Relaxed point defects in HfInAu (F-43m)

Each is one defect in a periodic cell, named by the atoms that it adds and removes. Nearby atoms may have rearranged, and its site needn't be the most stable one. Unless it was free, the lattice is the bulk crystal's, which may come from another functional.

One In vacancy (Au20Hf20In19), relaxed in LDA:
59
Lattice="-3.1666 6.3332 9.4998 9.4998 6.3332 3.1666 3.1666 6.3332 -9.4998" pbc="T T T"
Hf 3.192 6.355 -9.481
Au 4.777 7.953 -7.889
In 3.173 6.341 -6.321
Au 11.096 11.094 -4.75
Au 1.583 7.919 -4.747
Hf 3.166 6.33 -3.165
In 6.324 6.341 -3.169
In 3.169 9.486 -3.16
Hf 6.333 9.497 -3.182
In 9.507 9.514 -3.169
In 6.346 12.659 -3.173
Hf 9.501 12.67 -3.166
Au 1.58 4.747 -1.584
Au 4.75 7.905 -1.57
Au 1.59 11.093 -1.583
Au 7.919 11.081 -1.583
Hf 3.166 3.164 0.016
In 3.154 6.326 0.006
Hf 6.314 6.312 0.026
Hf 3.168 9.5 0.006
In 6.337 9.495 -0.006
Hf 9.5 9.496 0
In 3.176 12.674 0.003
Hf 6.334 12.663 -0.001
In 9.5 12.666 0
Hf 9.5 15.837 0
Au 4.722 4.713 1.61
Au 1.584 7.917 1.583
Au 7.916 7.907 1.59
Au 4.75 11.083 1.584
Au 7.917 14.252 1.58
Hf 0.016 3.169 3.167
In 0.003 6.326 3.157
Hf 3.167 6.303 3.167
In 6.331 6.326 3.176
Hf 0.006 9.5 3.165
In 3.167 9.5 3.167
Hf 6.327 9.5 3.168
In 9.493 9.514 3.169
Hf 3.167 12.697 3.167
In 6.327 12.674 3.154
Hf 9.498 12.67 3.166
Hf 6.318 15.836 3.166
In 9.494 15.838 3.163
Au 1.611 4.713 4.723
Au 4.75 7.917 4.75
Au 1.583 11.083 4.75
Au 4.723 14.287 4.722
Au 7.903 11.094 4.75
Hf 0.019 6.312 6.308
In -0.003 9.495 6.339
Hf 3.165 9.5 6.327
In 6.339 9.504 6.337
Hf 6.308 12.688 6.314
Au 1.583 7.905 7.903
Au 4.743 11.093 7.916
Au 7.917 14.24 7.91
In 3.164 9.486 9.493
In 6.333 12.666 9.5
